Relaxed crystal structures

HfIrBi (F-43m), relaxed in r2SCAN:
{"group": "F-43m", "cell": {"a": 6.417}, "sites": [["Hf", "4a", 0, 0, 0], ["Bi", "4b", 0.5, 0.5, 0.5], ["Ir", "4c", 0.25, 0.25, 0.25]]}

HfRuPo (F-43m), relaxed in r2SCAN:
{"group": "F-43m", "cell": {"a": 6.397}, "sites": [["Hf", "4a", 0, 0, 0], ["Po", "4b", 0.5, 0.5, 0.5], ["Ru", "4c", 0.25, 0.25, 0.25]]}

Hf3Pd4Bi4 (P-43m), relaxed in r2SCAN:
{"group": "P-43m", "cell": {"a": 6.421}, "sites": [["Hf", "3c", 0, 0.5, 0.5], ["Bi", "1b", 0.5, 0.5, 0.5], ["Bi", "3d", 0.5, 0, 0], ["Pd", "4e", 0.2584, 0.2584, 0.2584]]}

Y3HfPt4SnBi3 (P-43m), relaxed in r2SCAN:
{"group": "P-43m", "cell": {"a": 6.619}, "sites": [["Hf", "1a", 0, 0, 0], ["Y", "3c", 0, 0.5, 0.5], ["Sn", "1b", 0.5, 0.5, 0.5], ["Bi", "3d", 0.5, 0, 0], ["Pt", "4e", 0.2416, 0.2416, 0.2416]]}

Y3HfPt4PbBi3 (P-43m), relaxed in r2SCAN:
{"group": "P-43m", "cell": {"a": 6.642}, "sites": [["Hf", "1a", 0, 0, 0], ["Y", "3c", 0, 0.5, 0.5], ["Pb", "1b", 0.5, 0.5, 0.5], ["Bi", "3d", 0.5, 0, 0], ["Pt", "4e", 0.2381, 0.2381, 0.2381]]}

La3HfPt4PbBi3 (P-43m), relaxed in r2SCAN:
{"group": "P-43m", "cell": {"a": 6.828}, "sites": [["Hf", "1a", 0, 0, 0], ["La", "3c", 0, 0.5, 0.5], ["Pb", "1b", 0.5, 0.5, 0.5], ["Bi", "3d", 0.5, 0, 0], ["Pt", "4e", 0.2289, 0.2289, 0.2289]]}

Ca3HfAu4InBi3 (P-43m), relaxed in r2SCAN:
{"group": "P-43m", "cell": {"a": 6.786}, "sites": [["Hf", "1a", 0, 0, 0], ["Ca", "3c", 0, 0.5, 0.5], ["In", "1b", 0.5, 0.5, 0.5], ["Bi", "3d", 0.5, 0, 0], ["Au", "4e", 0.2448, 0.2448, 0.2448]]}

Sc3HfPt4PbBi3 (P-43m), relaxed in r2SCAN:
{"group": "P-43m", "cell": {"a": 6.48}, "sites": [["Hf", "1a", 0, 0, 0], ["Sc", "3c", 0, 0.5, 0.5], ["Pb", "1b", 0.5, 0.5, 0.5], ["Bi", "3d", 0.5, 0, 0], ["Pt", "4e", 0.2452, 0.2452, 0.2452]]}

Y3HfPt4PbBi3 (P-42m), relaxed in r2SCAN:
{"group": "P-42m", "cell": {"a": 6.647, "c": 6.638}, "sites": [["Hf", "1a", 0, 0, 0], ["Y", "1d", 0.5, 0.5, 0], ["Y", "2f", 0.5, 0, 0.5], ["Pb", "1c", 0, 0, 0.5], ["Bi", "1b", 0.5, 0.5, 0.5], ["Bi", "2e", 0.5, 0, 0], ["Pt", "4n", 0.2383, 0.2383, 0.2384]]}

Y3HfPt4PbBi3 (I222), relaxed in r2SCAN:
{"group": "I222", "cell": {"a": 6.635, "b": 6.645, "c": 13.294}, "sites": [["Hf", "2a", 0, 0, 0], ["Y", "2c", 0, 0, 0.5], ["Y", "4j", 0, 0.5, 0.2522], ["Pb", "2b", 0.5, 0, 0], ["Bi", "2d", 0, 0.5, 0], ["Bi", "4i", 0, 0, 0.2537], ["Pt", "8k", 0.2371, 0.2364, 0.1193]]}

Y3HfPt4PbBi3 (P-4m2), relaxed in r2SCAN:
{"group": "P-4m2", "cell": {"a": 4.694, "c": 13.267}, "sites": [["Hf", "1a", 0, 0, 0], ["Pb", "1b", 0.5, 0.5, 0], ["Y", "2f", 0.5, 0.5, 0.2462], ["Bi", "2e", 0, 0, 0.245], ["Y", "1d", 0, 0, 0.5], ["Bi", "1c", 0.5, 0.5, 0.5], ["Pt", "2g", 0, 0.5, 0.1138], ["Pt", "2g", 0, 0.5, 0.6273]]}
